Relaxed structures from a DFT study of the reaction AsH3(g) → AsH2* + H* (dissociative adsorption) at the two atoms of one dimer (bare Si and bare Si) on clean Si0.75Ge0.25(001)-2×1

They can include metastable forms and reference structures, such as a clean host or a free molecule. Learned potentials proposed many of the starting structures, and made any amorphous part.

A slab (AsGe27H35Si85), relaxed in r2SCAN+rVV10 with the first 64 atoms held:
148
Lattice="15.5313 0 0 0 15.5313 0 0 0 27.5" pbc="T T F"
H 1.941 0.808 6.032
H 5.824 0.808 6.032
H 9.707 0.808 6.032
H 13.59 0.77 6
H 1.941 3.074 6.032
H 5.824 3.074 6.032
H 9.707 3.074 6.032
H 13.59 3.112 6
H 1.941 4.691 6.032
H 5.824 4.691 6.032
H 9.707 4.653 6
H 13.59 4.653 6
H 1.941 6.957 6.032
H 5.824 6.957 6.032
H 9.707 6.995 6
H 13.59 6.995 6
H 1.941 8.536 6
H 5.824 8.574 6.032
H 9.707 8.574 6.032
H 13.59 8.574 6.032
H 5.824 10.84 6.032
H 9.707 10.84 6.032
H 13.59 10.84 6.032
H 1.941 10.878 6
H 1.941 12.457 6.032
H 5.824 12.457 6.032
H 9.707 12.457 6.032
H 13.59 12.457 6.032
H 1.941 14.723 6.032
H 5.824 14.723 6.032
H 9.707 14.723 6.032
H 13.59 14.723 6.032
Si 1.941 1.941 7
Si 5.824 1.941 7
Si 9.707 1.941 7
Ge 13.59 1.941 7
Si 1.941 5.824 7
Si 5.824 5.824 7
Ge 9.707 5.824 7
Ge 13.59 5.824 7
Ge 1.941 9.707 7
Si 5.824 9.707 7
Si 9.707 9.707 7
Si 13.59 9.707 7
Si 1.941 13.59 7
Si 5.824 13.59 7
Si 9.707 13.59 7
Si 13.59 13.59 7
Si 0 1.941 8.373
Ge 3.883 1.941 8.373
Si 7.766 1.941 8.373
Si 11.649 1.941 8.373
Ge 0 5.824 8.373
Si 3.883 5.824 8.373
Si 7.766 5.824 8.373
Si 11.649 5.824 8.373
Si 0 9.707 8.373
Si 3.883 9.707 8.373
Si 7.766 9.707 8.373
Si 11.649 9.707 8.373
Ge 0 13.59 8.373
Ge 3.883 13.59 8.373
Si 7.766 13.59 8.373
Si 11.649 13.59 8.373
Si 7.75 0.003 9.734
Si 15.516 0.026 9.748
Si 3.883 3.906 9.745
Si 7.683 3.886 9.71
Si 11.676 3.882 9.709
Si 15.477 3.855 9.746
Si 0.025 7.793 9.736
Si 3.938 7.77 9.724
Si 3.882 11.626 9.737
Si 7.728 11.647 9.707
Si 11.648 11.648 9.707
Si 15.503 11.624 9.733
Ge 11.698 0 9.767
Ge 7.748 7.759 9.77
Ge 11.69 7.765 9.756
Ge 3.95 15.527 9.814
Si 1.933 0.009 11.04
Si 9.693 -0.001 11.042
Si 1.906 3.877 11.012
Ge 9.672 3.88 11.006
Si 1.987 7.776 11.006
Si 1.92 11.649 11.01
Si 9.682 11.64 10.975
Si 9.732 7.756 11.085
Si 13.643 0.009 11.212
Si 13.559 3.848 11.167
Si 5.788 3.889 11.162
Si 5.814 7.77 11.196
Ge 13.665 7.791 11.227
Ge 13.569 11.648 11.187
Ge 5.808 11.67 11.195
Si 5.899 15.509 11.233
Si 1.933 1.945 12.347
Si 1.932 5.826 12.322
Si 1.945 9.715 12.341
Si 9.721 9.724 12.332
Si 1.945 13.593 12.338
Si 9.681 13.569 12.301
Si 9.694 1.928 12.373
Si 9.723 5.815 12.395
Si 13.546 1.94 12.588
Ge 5.797 1.955 12.618
Ge 5.798 5.823 12.623
Ge 13.609 5.776 12.643
Si 13.633 13.612 12.594
Ge 5.853 9.688 12.67
Si 13.598 9.728 12.663
Si 5.861 13.604 12.654
Si 11.528 9.627 13.837
Ge 11.543 13.678 13.813
Si 3.732 1.852 13.89
Si 11.535 1.857 13.865
Ge 0.052 2.041 13.902
Si 0.15 5.712 13.892
Si 3.726 5.921 13.88
Si 11.554 5.915 13.916
Si 3.752 9.566 13.894
Si 0.117 9.825 13.879
Si 7.947 9.855 13.915
Si 7.916 13.448 13.885
Si 0.112 13.478 13.864
Si 3.786 13.725 13.851
Ge 7.861 2.059 13.979
Ge 7.878 5.738 13.981
Si 2.854 3.886 14.616
Si 0.993 7.774 14.606
Si 8.816 7.817 14.628
Si 0.982 15.507 14.631
Si 8.782 15.501 14.596
Si 10.698 3.888 14.679
Ge 2.912 11.657 14.685
Si 10.769 11.631 14.843
Si 11.004 0.011 15.293
Si 3.206 7.748 15.318
Si 11.045 7.796 15.29
Si 0.592 11.657 15.343
Si 0.645 3.909 15.37
Si 8.418 11.663 15.421
Ge 3.275 0.001 15.453
Ge 8.428 3.889 15.615
H 13.508 11.647 16.742
As 12.008 11.661 16.921
H 11.822 12.854 17.808
H 11.809 10.538 17.894

A slab (AsGe27H35Si85), relaxed in r2SCAN+rVV10 with the first 64 atoms held:
148
Lattice="15.5313 0 0 0 15.5313 0 0 0 27.5" pbc="T T F"
H 1.941 0.808 6.032
H 5.824 0.808 6.032
H 9.707 0.808 6.032
H 13.59 0.77 6
H 1.941 3.074 6.032
H 5.824 3.074 6.032
H 9.707 3.074 6.032
H 13.59 3.112 6
H 1.941 4.691 6.032
H 5.824 4.691 6.032
H 9.707 4.653 6
H 13.59 4.653 6
H 1.941 6.957 6.032
H 5.824 6.957 6.032
H 9.707 6.995 6
H 13.59 6.995 6
H 1.941 8.536 6
H 5.824 8.574 6.032
H 9.707 8.574 6.032
H 13.59 8.574 6.032
H 5.824 10.84 6.032
H 9.707 10.84 6.032
H 13.59 10.84 6.032
H 1.941 10.878 6
H 1.941 12.457 6.032
H 5.824 12.457 6.032
H 9.707 12.457 6.032
H 13.59 12.457 6.032
H 1.941 14.723 6.032
H 5.824 14.723 6.032
H 9.707 14.723 6.032
H 13.59 14.723 6.032
Si 1.941 1.941 7
Si 5.824 1.941 7
Si 9.707 1.941 7
Ge 13.59 1.941 7
Si 1.941 5.824 7
Si 5.824 5.824 7
Ge 9.707 5.824 7
Ge 13.59 5.824 7
Ge 1.941 9.707 7
Si 5.824 9.707 7
Si 9.707 9.707 7
Si 13.59 9.707 7
Si 1.941 13.59 7
Si 5.824 13.59 7
Si 9.707 13.59 7
Si 13.59 13.59 7
Si 0 1.941 8.373
Ge 3.883 1.941 8.373
Si 7.766 1.941 8.373
Si 11.649 1.941 8.373
Ge 0 5.824 8.373
Si 3.883 5.824 8.373
Si 7.766 5.824 8.373
Si 11.649 5.824 8.373
Si 0 9.707 8.373
Si 3.883 9.707 8.373
Si 7.766 9.707 8.373
Si 11.649 9.707 8.373
Ge 0 13.59 8.373
Ge 3.883 13.59 8.373
Si 7.766 13.59 8.373
Si 11.649 13.59 8.373
Si 7.751 0.001 9.733
Si 15.513 0.026 9.748
Si 3.88 3.907 9.744
Si 7.684 3.887 9.71
Si 11.679 3.881 9.71
Si 15.476 3.857 9.748
Si 0.023 7.793 9.736
Si 3.936 7.769 9.718
Si 3.878 11.627 9.737
Si 7.734 11.646 9.712
Si 11.652 11.648 9.709
Si 15.5 11.623 9.738
Ge 11.702 0 9.766
Ge 7.753 7.761 9.768
Ge 11.701 7.765 9.751
Ge 3.947 15.528 9.812
Si 1.931 0.011 11.038
Si 1.905 3.88 11.015
Ge 9.675 3.875 11.004
Si 1.986 7.776 11
Si 9.691 11.637 10.984
Si 1.918 11.65 11.017
Si 9.697 15.528 11.039
Si 9.746 7.755 11.075
Si 13.642 0.008 11.217
Si 5.786 3.889 11.158
Si 13.557 3.853 11.174
Si 5.81 7.768 11.183
Ge 13.666 7.792 11.231
Ge 13.565 11.643 11.2
Ge 5.806 11.673 11.192
Si 5.897 15.513 11.227
Si 1.928 1.946 12.347
Si 1.929 5.832 12.322
Si 1.941 9.708 12.34
Si 9.731 9.723 12.334
Si 1.939 13.6 12.34
Si 9.686 13.568 12.31
Si 9.69 1.922 12.371
Si 9.729 5.814 12.378
Si 13.541 1.942 12.592
Ge 5.789 1.956 12.615
Ge 5.793 5.825 12.613
Si 5.844 13.611 12.648
Si 13.63 13.611 12.604
Ge 13.593 5.782 12.653
Ge 5.837 9.683 12.654
Si 13.587 9.722 12.68
Si 3.726 1.849 13.889
Si 11.526 1.859 13.866
Ge 0.049 2.043 13.903
Si 0.146 5.719 13.896
Ge 7.898 5.753 13.917
Si 3.727 5.927 13.875
Si 11.532 5.934 13.928
Si 3.749 9.564 13.888
Si 11.535 9.574 13.901
Si 0.117 9.821 13.887
Si 7.948 9.813 13.855
Si 0.11 13.479 13.872
Si 7.898 13.472 13.869
Si 3.778 13.734 13.853
Ge 11.561 13.684 13.869
Ge 7.85 2.062 13.975
Si 2.856 3.89 14.607
Si 0.993 7.775 14.627
Si 10.647 11.61 14.615
Si 0.973 15.509 14.638
Si 8.781 15.515 14.613
Si 10.681 3.898 14.651
Ge 2.905 11.658 14.664
Si 8.697 7.816 14.857
Si 11 0.029 15.323
Si 3.223 7.75 15.33
Si 8.419 11.643 15.31
Si 0.605 11.655 15.341
Si 0.652 3.913 15.366
Si 11.051 7.771 15.407
Ge 3.267 0.006 15.461
Ge 8.419 3.913 15.574
H 6.037 7.932 16.883
As 7.538 7.867 16.986
H 7.714 6.679 17.882
H 7.821 8.992 17.934

A slab (Ge27H32Si85), relaxed in r2SCAN+rVV10 with the first 64 atoms held:
144
Lattice="15.5313 0 0 0 15.5313 0 0 0 27.5" pbc="T T F"
H 1.941 0.808 6.032
H 5.824 0.808 6.032
H 9.707 0.808 6.032
H 13.59 0.77 6
H 1.941 3.074 6.032
H 5.824 3.074 6.032
H 9.707 3.074 6.032
H 13.59 3.112 6
H 1.941 4.691 6.032
H 5.824 4.691 6.032
H 9.707 4.653 6
H 13.59 4.653 6
H 1.941 6.957 6.032
H 5.824 6.957 6.032
H 9.707 6.995 6
H 13.59 6.995 6
H 1.941 8.536 6
H 5.824 8.574 6.032
H 9.707 8.574 6.032
H 13.59 8.574 6.032
H 5.824 10.84 6.032
H 9.707 10.84 6.032
H 13.59 10.84 6.032
H 1.941 10.878 6
H 1.941 12.457 6.032
H 5.824 12.457 6.032
H 9.707 12.457 6.032
H 13.59 12.457 6.032
H 1.941 14.723 6.032
H 5.824 14.723 6.032
H 9.707 14.723 6.032
H 13.59 14.723 6.032
Si 1.941 1.941 7
Si 5.824 1.941 7
Si 9.707 1.941 7
Ge 13.59 1.941 7
Si 1.941 5.824 7
Si 5.824 5.824 7
Ge 9.707 5.824 7
Ge 13.59 5.824 7
Ge 1.941 9.707 7
Si 5.824 9.707 7
Si 9.707 9.707 7
Si 13.59 9.707 7
Si 1.941 13.59 7
Si 5.824 13.59 7
Si 9.707 13.59 7
Si 13.59 13.59 7
Si 0 1.941 8.373
Ge 3.883 1.941 8.373
Si 7.766 1.941 8.373
Si 11.649 1.941 8.373
Ge 0 5.824 8.373
Si 3.883 5.824 8.373
Si 7.766 5.824 8.373
Si 11.649 5.824 8.373
Si 0 9.707 8.373
Si 3.883 9.707 8.373
Si 7.766 9.707 8.373
Si 11.649 9.707 8.373
Ge 0 13.59 8.373
Ge 3.883 13.59 8.373
Si 7.766 13.59 8.373
Si 11.649 13.59 8.373
Si 7.753 0.002 9.734
Si 15.516 0.025 9.748
Si 3.88 3.906 9.743
Si 7.678 3.886 9.707
Si 11.677 3.882 9.711
Si 15.477 3.856 9.746
Si 0.025 7.793 9.736
Si 3.937 7.769 9.72
Si 3.878 11.626 9.737
Si 7.728 11.646 9.709
Si 11.649 11.647 9.71
Si 15.502 11.623 9.737
Ge 11.705 0 9.766
Ge 7.752 7.761 9.77
Ge 11.699 7.765 9.754
Ge 3.948 15.528 9.811
Si 1.933 0.01 11.038
Si 9.701 -0.001 11.038
Si 1.906 3.878 11.013
Ge 9.666 3.88 11.001
Si 1.988 7.775 11.003
Si 1.918 11.65 11.016
Si 9.683 11.64 10.977
Si 9.742 7.758 11.081
Si 13.645 0.008 11.217
Si 13.56 3.849 11.171
Si 5.784 3.89 11.157
Si 5.812 7.769 11.19
Ge 13.668 7.791 11.232
Ge 13.566 11.647 11.197
Ge 5.804 11.67 11.194
Si 5.897 15.511 11.226
Si 1.931 1.944 12.345
Si 1.93 5.827 12.32
Si 1.942 9.71 12.342
Si 9.725 9.728 12.342
Si 1.942 13.598 12.34
Si 9.686 13.568 12.307
Si 9.69 1.928 12.37
Si 9.72 5.817 12.39
Si 13.549 1.94 12.594
Ge 5.788 1.956 12.612
Ge 5.79 5.823 12.616
Ge 13.612 5.777 12.649
Si 5.845 13.61 12.647
Si 13.636 13.611 12.606
Ge 5.836 9.684 12.662
Si 13.602 9.727 12.676
Si 3.728 1.849 13.888
Si 11.532 1.858 13.861
Ge 0.057 2.041 13.905
Si 0.155 5.713 13.897
Si 3.723 5.927 13.878
Si 11.549 5.909 13.912
Si 3.747 9.562 13.893
Si 11.547 9.602 13.888
Si 0.124 9.824 13.891
Si 7.928 9.836 13.899
Si 0.117 13.476 13.875
Si 7.899 13.469 13.866
Si 3.782 13.73 13.852
Ge 11.563 13.688 13.868
Ge 7.849 2.063 13.973
Ge 7.867 5.736 13.972
Si 2.86 3.888 14.613
Si 0.999 7.774 14.618
Si 8.805 7.805 14.639
Si 10.643 11.626 14.637
Si 0.984 15.505 14.641
Si 8.773 15.515 14.604
Si 10.688 3.885 14.669
Ge 2.908 11.657 14.666
Si 10.993 0.031 15.317
Si 3.216 7.748 15.329
Si 11.032 7.769 15.318
Si 0.608 11.656 15.348
Si 8.415 11.664 15.349
Si 0.655 3.908 15.373
Ge 3.281 0.003 15.46
Ge 8.417 3.891 15.613
